Relaxed crystal structures

Mn3Fe8O16 (Ama2), relaxed in r2SCAN+U:
{"group": "Ama2", "cell": {"a": 5.881, "b": 17.234, "c": 11.684}, "sites": [["Fe", "4b", 0.25, 0.3169, -0.0055], ["Fe", "4b", 0.25, 0.319, 0.4979], ["Fe", "4b", 0.25, 0.9308, 0.2538], ["Fe", "4b", 0.25, 0.9333, 0.7615], ["Mn", "4b", 0.25, 0.1239, 0.3687], ["Mn", "4b", 0.25, 0.1248, 0.6295], ["Mn", "4b", 0.25, 0.1256, 0.8861], ["Fe", "4a", 0, 0, 0.013], ["Fe", "4a", 0, 0, 0.502], ["Fe", "8c", 0.0053, 0.247, 0.2462], ["O", "4b", 0.25, 0.9889, 0.1217], ["O", "4b", 0.25, 0.9986, 0.3833], ["O", "4b", 0.25, 0.9952, 0.621], ["O", "4b", 0.25, 1.0013, 0.8855], ["O", "4b", 0.25, 0.265, 0.1344], ["O", "4b", 0.25, 0.2503, 0.3696], ["O", "4b", 0.25, 0.2522, 0.6309], ["O", "4b", 0.25, 0.2496, 0.8687], ["O", "8c", 0.0082, 0.1171, 0.9926], ["O", "8c", 0.0173, 0.1175, 0.4923], ["O", "8c", 0.0089, 0.1339, 0.2616], ["O", "8c", 0.0168, 0.1308, 0.7621]]}
